Relaxed surfaces of Sc2CoIn (P4/mmm)

Miller indices refer to the conventional cell with roughly a = 3.2 Å, c = 7.3 Å. A slab's termination, or an adsorbate's site, needn't be the most stable one. Unless it was free, the lattice is the bulk crystal's, which may come from another functional.

A (102) slab (3 Co, 3 In and 6 Sc atoms, net moment 0.7 μB), relaxed in RPBE with the first 4 atoms held:
12
Lattice="3.2638 0 0 0 9.8849 0 0 0 20.2346" pbc="T T F"
Sc 0 8.877 9.901
In 1.632 1.71 10.117
Co 1.632 6.652 10.117
Sc 0 4.427 10.334
Sc 0 0.902 7.369
In 1.632 3.747 7.418
Sc 0 6.685 7.815
Co 1.632 8.803 7.992
Co 1.632 4.501 12.243
Sc 0 6.619 12.42
In 1.632 9.557 12.816
Sc 0 2.517 12.865

A (102) slab (3 Co, 3 In and 6 Sc atoms, net moment 0.7 μB), relaxed in RPBE with the first 7 atoms held:
12
Lattice="3.2638 0 0 0 9.8849 0 0 0 20.2346" pbc="T T F"
Sc 0 0.901 6.12
In 1.632 3.747 6.168
Sc 0 6.686 6.565
Co 1.632 8.803 6.743
Sc 0 8.877 8.651
In 1.632 1.71 8.867
Co 1.632 6.652 8.867
Sc 0 4.447 8.781
Co 1.632 4.403 10.724
Sc 0 6.477 11.098
Sc 0 2.55 11.5
In 1.632 9.511 11.538

A (102) slab with O added as an adsorbate (6 Co, 6 In, 1 O and 12 Sc atoms, net moment 1.4 μB), relaxed in RPBE with the first 14 atoms held:
25
Lattice="6.5276 0 0 0 9.8849 0 0 0 20.2346" pbc="T T F"
Sc 0 0.901 6.12
Sc 3.264 0.901 6.12
In 1.632 3.747 6.168
In 4.896 3.747 6.168
Sc 0 6.686 6.565
Sc 3.264 6.686 6.565
Co 1.632 8.803 6.743
Co 4.896 8.803 6.743
Sc 0 8.877 8.651
Sc 3.264 8.877 8.651
In 1.632 1.71 8.867
In 4.896 1.71 8.867
Co 1.632 6.652 8.867
Co 4.896 6.652 8.867
Sc 0.012 4.451 8.861
Sc 3.252 4.451 8.861
Co 4.896 4.441 10.73
Co 1.632 4.693 10.879
Sc 3.278 6.592 11.08
Sc 6.514 6.592 11.081
In 1.633 9.406 11.437
Sc 0.008 2.487 11.566
Sc 3.256 2.488 11.566
In 4.897 9.592 11.598
O 1.632 3.339 12.27
